Relaxed structures: In0.75Ga0.25As/InAs on AlP0.25Sb0.75(001)

Each layer is strained to the substrate's lattice, and an alloy is one quasirandom cell.

Bulk In0.75Ga0.25As, strained in its (001) plane (16 As, 4 Ga and 12 In atoms), relaxed in r2SCAN+rVV10:
32
Lattice="8.4697 0 0 0 8.4697 0 0 0 11.9333" pbc="T T T"
In 4.252 0.019 0.722
In 8.451 0.023 0.708
Ga 4.257 4.215 0.725
In 8.454 4.215 0.709
As 2.228 4.221 2.146
As 2.124 0.007 2.235
As 6.248 4.234 2.175
As 6.345 8.468 2.265
In 2.179 2.136 3.749
In 6.293 2.138 3.756
In 2.183 6.329 3.756
In 6.297 6.33 3.763
As 0.002 2.127 5.19
As 8.466 6.343 5.22
As 4.235 2.117 5.393
As 4.253 6.352 5.422
In 8.448 0.018 6.74
Ga 4.252 4.215 6.749
In 8.449 4.218 6.734
Ga 4.251 0.02 6.759
As 2.22 0.001 8.148
As 2.212 4.234 8.117
As 6.243 0.097 8.234
As 6.255 4.142 8.203
In 2.165 2.135 9.672
Ga 6.29 2.14 9.667
In 2.176 6.334 9.67
In 6.297 6.337 9.67
As 8.365 2.12 11.04
As 0.003 6.354 11.129
As 4.327 2.213 11.187
As 4.237 6.253 11.277

A superlattice of the two layers (48 As, 5 Ga and 43 In atoms), relaxed in r2SCAN:
96
Lattice="8.4697 0 0 0 8.4697 0 0 0 36.4924" pbc="T T T"
In 0.004 4.238 0.735
Ga 4.234 4.236 0.7
In 0.004 8.467 0.734
In 4.233 8.466 0.687
As 6.234 4.239 2.147
As 2.239 4.247 2.162
As 2.143 8.455 2.25
As 6.329 8.464 2.234
In 2.187 2.136 3.731
In 6.284 2.137 3.726
In 6.288 6.331 3.743
In 2.191 6.331 3.78
As 8.468 2.128 5.16
As 8.454 6.343 5.207
As 4.238 2.118 5.375
As 4.263 6.353 5.422
Ga 4.253 0.024 6.744
In 8.444 0.023 6.716
Ga 4.254 4.213 6.733
In 8.444 4.215 6.713
As 2.219 0.002 8.123
As 2.211 4.233 8.093
As 6.242 0.1 8.214
As 6.253 4.141 8.184
In 2.168 2.135 9.644
Ga 6.286 2.141 9.641
In 2.181 6.335 9.642
In 6.293 6.339 9.642
As 8.364 2.12 10.994
As 0.002 6.356 11.087
As 4.328 2.21 11.164
As 4.239 6.256 11.259
In 4.255 0.022 12.642
In 8.446 0.028 12.587
Ga 4.259 4.211 12.632
In 8.451 4.212 12.585
As 2.208 4.208 14.023
As 2.101 0.019 14.122
As 6.266 4.229 14.07
As 6.366 0.003 14.17
In 2.133 2.141 15.646
In 2.134 6.324 15.605
In 6.338 2.142 15.663
In 6.339 6.324 15.653
As 0.006 2.14 17.178
As 4.23 2.121 17.21
As 0.015 6.328 17.159
As 4.223 6.347 17.192
In 0.005 4.238 18.737
In 0.005 8.465 18.695
In 4.231 8.466 18.74
In 4.23 4.237 18.751
As 2.113 4.236 20.288
As 6.357 4.237 20.278
As 2.106 8.467 20.269
As 6.365 8.466 20.26
In 2.113 2.113 21.819
In 6.358 2.113 21.812
In 2.114 6.356 21.822
In 6.357 6.356 21.816
As 4.238 2.115 23.355
As 8.469 2.116 23.365
As 4.237 6.354 23.357
As 8.469 6.353 23.367
In 0 0 24.908
In 4.236 0 24.902
In 0 4.234 24.908
In 4.236 4.234 24.901
As 2.12 0 26.446
As 6.352 0 26.448
As 2.119 4.235 26.45
As 6.352 4.235 26.451
In 2.117 2.114 27.993
In 6.354 2.114 27.994
In 2.117 6.355 27.993
In 6.354 6.355 27.994
As 0.001 2.107 29.541
As 4.236 2.113 29.534
As 0.001 6.363 29.542
As 4.236 6.357 29.535
In 0 0.001 31.109
In 4.236 0 31.085
In 0 4.234 31.069
In 4.236 4.235 31.07
As 2.134 0 32.649
As 2.117 4.236 32.606
As 6.354 4.235 32.608
As 6.338 0 32.651
In 2.138 2.138 34.171
In 6.335 2.138 34.176
In 2.137 6.332 34.172
In 6.334 6.331 34.175
As 0.005 2.118 35.691
As 0.002 6.352 35.686
As 4.233 2.221 35.755
As 4.234 6.248 35.75
